Relaxed crystal structures

Hf3NbH8 (Pm-3m), relaxed in r2SCAN:
{"group": "Pm-3m", "cell": {"a": 4.666}, "sites": [["Hf", "3c", 0, 0.5, 0.5], ["Nb", "1a", 0, 0, 0], ["H", "8g", 0.2455, 0.2455, 0.2455]]}

Sc3HfH8 (Pm-3m), relaxed in r2SCAN:
{"group": "Pm-3m", "cell": {"a": 4.739}, "sites": [["Sc", "3c", 0, 0.5, 0.5], ["Hf", "1a", 0, 0, 0], ["H", "8g", 0.2465, 0.2465, 0.2465]]}

Y2HfH7 (P-3m1), relaxed in r2SCAN:
{"group": "P-3m1", "cell": {"a": 3.543, "c": 8.672}, "sites": [["Hf", "1a", 0, 0, 0], ["Y", "2d", "1/3", "2/3", 0.3297], ["H", "2c", 0, 0, 0.2294], ["H", "2d", "1/3", "2/3", 0.0691], ["H", "2d", "1/3", "2/3", 0.5972], ["H", "1b", 0, 0, 0.5]]}

Ca2HfH8 (P-3m1), relaxed in r2SCAN:
{"group": "P-3m1", "cell": {"a": 3.521, "c": 9.108}, "sites": [["Hf", "1a", 0, 0, 0], ["Ca", "2d", "1/3", "2/3", 0.3194], ["H", "2c", 0, 0, 0.2204], ["H", "2d", "1/3", "2/3", 0.0729], ["H", "2d", "1/3", "2/3", 0.5806], ["H", "2d", "1/3", "2/3", 0.8633]]}

Sc3HfH8 (I4/mmm), relaxed in r2SCAN:
{"group": "I4/mmm", "cell": {"a": 4.743, "c": 9.456}, "sites": [["Hf", "2a", 0, 0, 0], ["Sc", "2b", 0, 0, 0.5], ["Sc", "4d", 0, 0.5, 0.25], ["H", "16m", 0.2467, 0.2467, 0.1232]]}

Sc3HfH8 (R-3m), relaxed in r2SCAN:
{"group": "R-3m", "cell": {"a": 3.344, "c": 32.998}, "sites": [["Hf", "3a", 0, 0, 0], ["Sc", "3b", 0, 0, 0.5], ["Sc", "6c", 0, 0, 0.2492], ["H", "6c", 0, 0, 0.0612], ["H", "6c", 0, 0, 0.1878], ["H", "6c", 0, 0, 0.3132], ["H", "6c", 0, 0, 0.4375]]}

Sc6Hf2H15 (Imm2), relaxed in r2SCAN:
{"group": "Imm2", "cell": {"a": 6.691, "b": 6.694, "c": 9.489}, "sites": [["Hf", "4c", 0.2469, 0, 0.125], ["Sc", "4c", 0.2505, 0, 0.6261], ["Sc", "4d", 0, 0.2472, 0.8776], ["Sc", "4d", 0, 0.2503, 0.3761], ["H", "2a", 0, 0, 0.2489], ["H", "2a", 0, 0, 0.5007], ["H", "2a", 0, 0, 0.7506], ["H", "2b", 0, 0.5, 0.0003], ["H", "2b", 0, 0.5, 0.2516], ["H", "2b", 0, 0.5, 0.5047], ["H", "2b", 0, 0.5, 0.7461], ["H", "8e", 0.2509, 0.2463, 0.0026], ["H", "8e", 0.2497, 0.2457, 0.2491]]}

Sc3HfH8 (Cmmm), relaxed in r2SCAN:
{"group": "Cmmm", "cell": {"a": 9.506, "b": 6.701, "c": 3.341}, "sites": [["Hf", "2a", 0, 0, 0], ["Sc", "2b", 0.5, 0, 0], ["Sc", "4f", 0.25, 0.25, 0.5], ["H", "4h", 0.1216, 0, 0.5], ["H", "4h", 0.3744, 0, 0.5], ["H", "8p", 0.1231, 0.2456, 0]]}
